Relaxed point defects in AlGaP2 (P-4m2)

Each is one defect in a periodic cell, named by the atoms that it adds and removes. Nearby atoms may have rearranged, and its site needn't be the most stable one. Unless it was free, the lattice is the bulk crystal's, which may come from another functional.

One interstitial H atom (Al3Ga3HP6), relaxed in r2SCAN with the lattice free:
13
Lattice="-0.0313 0.0164 -5.4968 -4.0037 7.8109 -0.0436 -4.0705 19.4929 -0.077" pbc="T T T"
P -4.257 9.833 -4.338
P -4.065 13.708 -4.22
P -4.04 17.607 -4.23
H -3.136 9.93 -3.477
Ga -6.159 21.516 -2.877
Ga -2.015 5.905 -2.839
Ga -5.199 17.602 -2.211
P -6.103 19.625 -1.453
P -6.124 23.461 -1.532
P -2.052 7.774 -1.374
Al -4.105 11.798 -0.146
Al -4.07 15.644 -0.095
Al -4.118 19.484 -0.141
